Relaxed structures from a DFT study of the aqueous equilibrium [MnCl(H2O)5]²⁺ ⇌ [MnCl(OH)(H2O)4]⁺ + H⁺

They can include metastable forms and fragments. Learned potentials proposed many of the starting structures.

A dissolved species (1 Cl, 10 H, 1 Mn and 5 O atoms, charge +2, quintet), relaxed in B3LYP-D4 in a continuum of water:
17
pbc="F F F"
Mn 0.259 -0.206 -0.323
Cl 1.359 -1.308 -1.885
O -1.346 -1.395 -0.568
O 1.839 1.011 -0.024
O 0.971 -1.472 1.322
O -0.712 0.819 1.091
O -0.595 1.255 -1.717
H -1.974 -1.418 0.177
H -1.21 -2.317 -0.851
H 1.64 1.84 0.45
H 2.403 1.25 -0.782
H 0.295 -1.914 1.862
H 1.581 -1.053 1.952
H -0.9 0.354 1.927
H -1.53 1.277 0.823
H -1.508 1.087 -2.007
H -0.571 2.189 -1.447

A dissolved species (1 Cl, 10 H, 1 Mn and 5 O atoms, charge +2, quintet), relaxed in B3LYP-D4 in a continuum of water:
17
pbc="F F F"
Mn 0.018 0.167 -0.436
Cl 0.419 1.182 -2.353
O -0.237 1.94 0.491
O -2.148 0.056 -0.758
O 2.125 0.11 0.174
O 0.203 -1.643 -1.307
O -0.354 -0.784 1.28
H -2.7 0.593 -0.165
H 2.386 0.751 0.856
H -0.107 1.929 1.457
H -1.248 -0.676 1.653
H 0.796 -1.743 -2.073
H 0.236 2.721 0.152
H 0.282 -0.647 2.007
H 2.469 -0.749 0.474
H 0.404 -2.377 -0.698
H -2.543 -0.832 -0.756

A dissolved species (1 Cl, 10 H, 1 Mn and 5 O atoms, charge +2, quintet), relaxed in B3LYP-D4 in a continuum of water:
17
pbc="F F F"
Mn 0.226 0.226 -0.348
Cl 0.94 1.286 -2.147
O 0.859 1.733 0.831
O -0.36 -1.348 -1.459
O -1.787 1.099 -0.412
O -0.398 -0.705 1.31
O 2.133 -0.796 0.025
H 0.865 2.642 0.479
H 0.445 1.772 1.713
H -1.018 -1.936 -1.043
H -0.659 -1.196 -2.374
H -2.102 1.52 0.406
H -2.504 0.509 -0.698
H -1.358 -0.85 1.399
H 0.044 -1.544 1.535
H 2.535 -0.653 0.898
H 2.139 -1.758 -0.115

A dissolved species (1 Cl, 10 H, 1 Mn and 5 O atoms, charge +2, quintet), relaxed in B3LYP-D4 in a continuum of water:
17
pbc="F F F"
Mn -0.041 0.067 -0.372
Cl -0.052 0.46 -2.54
O 1.855 -0.641 -0.467
O -0.859 -1.947 -0.556
O -1.935 0.771 -0.193
O -0.062 -0.257 1.596
O 0.75 2.019 0.211
H 2.162 -1.074 -1.283
H 2.136 -1.208 0.274
H -1.668 -2.131 -0.05
H -0.252 -2.682 -0.364
H -2.171 1.124 0.685
H -2.275 1.403 -0.851
H 0.573 0.257 2.127
H -0.008 -1.184 1.892
H 0.203 2.793 -0.002
H 1.645 2.23 -0.106

A dissolved species (1 Cl, 10 H, 1 Mn and 5 O atoms, charge +2, quintet), relaxed in B3LYP-D4 in a continuum of water:
17
pbc="F F F"
Mn 0.144 -0.202 -0.302
Cl 1.445 -1.155 -1.803
O -1.475 -1.656 -0.516
O 1.514 1.439 0.183
O 0.93 -1.348 1.165
O -1.04 0.689 1.034
O -0.738 0.932 -1.726
H -2.354 -1.299 -0.726
H -1.607 -2.264 0.23
H 1.769 2.033 -0.543
H 2.344 1.19 0.624
H 0.878 -0.979 2.066
H 1.833 -1.698 1.057
H -1.657 0.122 1.531
H -0.607 1.285 1.673
H -1.135 1.765 -1.41
H -0.244 1.146 -2.537

A dissolved species (1 Cl, 10 H, 1 Mn and 5 O atoms, charge +2, quintet), relaxed in B3LYP-D4 in a continuum of water:
17
pbc="F F F"
Mn 0.378 0.258 0.058
Cl 2.254 1.264 0.637
O 0.621 0.658 -2.083
O -1.336 -0.624 -0.463
O -0.187 -0.247 2.118
O -0.633 2.001 0.207
O 1.351 -1.487 -0.196
H 0.009 -1.153 2.41
H -1.678 -1.315 0.134
H -1.602 1.917 0.273
H 0.816 -2.296 -0.092
H -0.072 1.19 -2.509
H 0.752 -0.115 -2.657
H -0.361 2.644 0.886
H -1.111 -0.082 2.371
H 2.187 -1.638 0.279
H -1.387 -0.976 -1.371

A dissolved species (1 Cl, 10 H, 1 Mn and 5 O atoms, charge +2, quintet), relaxed in B3LYP-D4 in a continuum of water:
17
pbc="F F F"
Mn 0.2 -0.222 -0.355
Cl 1.486 -1.194 -1.86
O -1.446 -1.659 -0.569
O 1.628 1.386 0.078
O 0.97 -1.386 1.096
O -0.981 0.676 0.985
O -0.673 0.907 -1.779
H -2.321 -1.293 -0.781
H -1.585 -2.267 0.177
H 2.103 1.325 0.924
H 1.294 2.297 0.028
H 0.899 -1.039 2.005
H 1.876 -1.728 0.995
H -1.64 0.115 1.434
H -0.548 1.22 1.668
H -1.092 1.73 -1.465
H -0.169 1.133 -2.581

A dissolved species with 12 outer waters (1 Cl, 34 H, 1 Mn and 17 O atoms, charge +2, quintet), relaxed in B3LYP-D4 in a continuum of water:
53
pbc="F F F"
Mn -0.276 1.075 -0.424
Cl 0.219 2.019 -2.423
O 0.695 2.507 0.473
O -1.342 -0.289 -1.313
O -2.196 2.275 -0.227
O -0.736 0.312 1.395
O 1.512 -0.242 -0.392
H 1.5 2.932 0.007
H 0.951 2.307 1.415
H -1.973 -0.834 -0.752
H -0.86 -0.913 -1.952
H -2.039 3.183 0.076
H -2.788 1.864 0.448
H -1.696 0.48 1.636
H -0.625 -0.682 1.475
H 2.159 -0.057 0.337
H 1.326 -1.211 -0.347
O 2.726 3.608 -0.662
H 2.636 3.496 -1.621
H 3.525 3.071 -0.406
O 4.793 2.105 0.216
H 4.305 1.426 0.74
H 5.244 1.609 -0.484
O -4.861 0.91 3.877
H -5.471 1.664 3.841
H -4.338 1.059 4.682
O -3.339 0.665 1.624
H -3.543 -0.199 1.207
H -3.888 0.749 2.441
O -1.236 -2.844 -5.146
H -1.499 -3.776 -5.087
H -2.057 -2.372 -5.359
O 1.213 1.622 2.935
H 0.419 1.058 2.841
H 1.109 2.121 3.76
O 3.232 0.331 1.622
H 3.628 -0.414 2.099
H 2.623 0.773 2.258
O -2.986 -1.696 0.214
H -2.307 -2.138 0.775
H -3.5 -2.402 -0.208
O 2.42 -0.672 -3.036
H 3.123 -1.335 -2.961
H 2.247 -0.386 -2.112
O -0.043 -1.912 -2.871
H -0.47 -2.25 -3.697
H 0.818 -1.498 -3.122
O -0.706 -2.33 1.554
H -0.499 -2.791 2.38
H -0.097 -2.687 0.86
O 0.875 -2.919 -0.532
H 0.497 -2.787 -1.435
H 1.574 -3.584 -0.616

A dissolved species (1 Cl, 9 H, 1 Mn and 5 O atoms, charge +1, quintet), relaxed in B3LYP-D4 in a continuum of water:
16
pbc="F F F"
Mn -0.186 0.353 -0.256
Cl -0.032 1.215 -2.36
O -1.895 -1.02 -0.776
O 1.792 1.186 0.424
O -0.388 -0.494 1.648
O -1.208 1.712 0.358
O 0.982 -1.276 -0.671
H 1.899 -1.094 -0.939
H -1.98 -1.793 -0.193
H 1.814 2.157 0.441
H -0.492 0.14 2.378
H -1.376 2.406 -0.3
H 0.63 -1.921 -1.309
H 2.047 0.911 1.32
H 0.316 -1.109 1.916
H -1.923 -1.376 -1.679

A dissolved species (1 Cl, 7 H, 1 Mn and 4 O atoms, charge +1, quintet), relaxed in B3LYP-D4 in a continuum of water:
13
pbc="F F F"
Mn -0.225 0.382 -0.532
Cl 0.598 1.312 -2.403
O -1.105 1.855 0.002
O 1.341 0.51 0.936
O 0.483 -1.422 -1.12
O -1.571 -0.719 0.559
H -0.921 2.659 -0.512
H 1.706 -0.322 1.282
H 1.162 1.069 1.71
H 1.269 -1.447 -1.695
H 0.61 -2.108 -0.441
H -1.277 -1.546 0.981
H -2.07 -0.224 1.233

A dissolved species (1 Cl, 9 H, 1 Mn and 5 O atoms, charge +1, quintet), relaxed in B3LYP-D4 in a continuum of water:
16
pbc="F F F"
Mn -0.142 0.348 0.441
Cl 0.425 0.995 2.559
O 1.596 -0.712 0.319
O -1.145 -1.56 1.027
O -0.547 -0.303 -1.541
O -1.694 1.268 0.421
O 0.973 1.972 -0.613
H 1.608 -1.438 -0.33
H 1.949 -1.078 1.149
H -2.068 -1.643 0.735
H -0.71 -2.382 0.749
H 0.156 -0.128 -2.19
H -0.764 -1.247 -1.632
H -1.884 1.743 1.247
H 1.788 1.702 -1.067
H 0.458 2.463 -1.273

A dissolved species (1 Cl, 9 H, 1 Mn and 5 O atoms, charge +1, quintet), relaxed in B3LYP-D4 in a continuum of water:
16
pbc="F F F"
Mn 0.545 0.073 -0.185
Cl 2.522 1.151 0.207
O -1.332 -0.894 -0.427
O 1.039 -1.761 0.994
O -0.187 0.809 1.572
O 1.094 -0.666 -1.738
O -0.474 1.772 -1.208
H -1.567 -1.525 0.275
H -2.101 -0.306 -0.527
H 0.538 -1.886 1.816
H 0.953 -2.596 0.507
H 0.154 1.67 1.872
H -1.156 0.85 1.656
H 2.004 -0.432 -1.984
H -0.809 1.568 -2.097
H -1.221 2.173 -0.734

A dissolved species (1 Cl, 9 H, 1 Mn and 5 O atoms, charge +1, quintet), relaxed in B3LYP-D4 in a continuum of water:
16
pbc="F F F"
Mn 0.09 0.055 -0.451
Cl -0.583 1.343 -2.206
O -0.994 1.101 0.935
O 1.763 1.451 0.136
O 1.112 -1.028 -1.476
O 0.747 -1.071 1.183
O -1.759 -1.231 -0.46
H -0.715 2.019 1.092
H -1.96 1.122 0.815
H 2.042 1.374 1.063
H 1.623 2.4 -0.012
H 1.124 -0.786 -2.417
H 0.129 -1.155 1.93
H 1.045 -1.972 0.97
H -1.923 -1.68 -1.306
H -1.74 -1.942 0.203

A dissolved species (1 Cl, 7 H, 1 Mn and 4 O atoms, charge +1, quintet), relaxed in B3LYP-D4 in a continuum of water:
13
pbc="F F F"
Mn 0.273 -0.113 -0.365
Cl 1.917 -1.585 0.131
O -0.168 0.309 1.678
O -0.937 1.071 -1.003
O 1.673 1.277 -0.818
O -0.966 -1.654 -0.775
H -1.861 0.891 -0.757
H 1.374 2.204 -0.806
H -1.923 -1.48 -0.818
H -1.035 0.709 1.861
H -0.04 -0.383 2.35
H -0.846 -2.493 -0.298
H 2.541 1.247 -0.379

A dissolved species (1 Cl, 9 H, 1 Mn and 5 O atoms, charge +1, quintet), relaxed in B3LYP-D4 in a continuum of water:
16
pbc="F F F"
Mn 0.007 -0.224 0.007
Cl 0.777 -1.662 -1.583
O -0.617 0.863 1.319
O 0.995 -1.374 1.527
O -1.027 0.911 -1.489
O 1.75 0.999 -0.225
O -1.728 -1.457 0.279
H 1.24 -0.855 2.311
H -2.502 -0.966 0.601
H -1.269 1.816 -1.228
H 2.138 1.057 -1.114
H -0.58 1.808 1.093
H 1.647 1.916 0.081
H 1.796 -1.86 1.268
H -0.593 0.993 -2.355
H -2.035 -1.964 -0.491

A dissolved species (1 Cl, 9 H, 1 Mn and 5 O atoms, charge +1, quintet), relaxed in B3LYP-D4 in a continuum of water:
16
pbc="F F F"
Mn -0.195 0.108 0.011
Cl -1.697 0.209 1.721
O 0.956 0.067 -1.391
O 1.428 0.418 1.376
O -0.04 -2.014 0.252
O -0.369 2.23 -0.267
O -1.805 -0.144 -1.389
H 1.744 -0.48 -1.231
H 2.301 0.166 1.029
H 1.363 0.008 2.255
H 0.758 -2.413 -0.135
H -0.097 -2.362 1.158
H -0.623 2.757 0.509
H 0.433 2.647 -0.624
H -2.611 -0.585 -1.073
H -1.545 -0.613 -2.2

A dissolved species with 12 outer waters (1 Cl, 33 H, 1 Mn and 17 O atoms, charge +1, quintet), relaxed in B3LYP-D4 in a continuum of water:
52
pbc="F F F"
Mn -0.521 -0.516 -0.327
Cl -2.098 -0.7 1.316
O 0.736 -0.363 -1.708
O 1.161 0.006 1.113
O -0.113 -2.472 -0.088
O -0.975 1.463 -0.435
O -2.066 -0.835 -1.899
H 1.641 -0.529 -1.368
H 1.965 -0.457 0.782
H 1.023 -0.289 2.05
H 0.677 -2.84 -0.567
H -0.027 -2.757 0.873
H -0.914 1.942 0.453
H -0.372 1.938 -1.071
H -2.97 -0.817 -1.55
H -1.988 -1.69 -2.407
O 3.113 -1.194 -0.349
H 2.946 -2.104 -0.683
H 4.052 -1.009 -0.493
O -3.472 2.726 -0.815
H -3.579 3.007 -1.736
H -2.654 2.184 -0.809
O -0.796 2.794 1.817
H -1.346 3.589 1.605
H 0.154 3.033 1.713
O -2.62 4.652 0.995
H -2.285 5.431 0.525
H -2.972 4.056 0.289
O 0.115 -3.162 2.456
H 0.271 -2.324 2.951
H 0.904 -3.702 2.618
O 0.708 2.257 -2.351
H 0.885 1.284 -2.273
H 1.525 2.689 -2.059
O 0.887 -2.273 -3.581
H 1.291 -1.95 -4.401
H 0.796 -1.483 -2.978
O 2.02 -3.459 -1.421
H 2.171 -4.416 -1.418
H 1.746 -3.213 -2.338
O -0.998 1.375 4.164
H -0.961 1.928 3.345
H -0.677 1.954 4.873
O -1.707 -3.067 -3.352
H -0.751 -2.89 -3.533
H -1.718 -3.868 -2.807
O 0.639 -0.72 3.662
H 1.388 -0.67 4.275
H 0.029 0.026 3.912
O 1.9 2.686 1.349
H 2.14 3.02 0.471
H 1.698 1.73 1.209
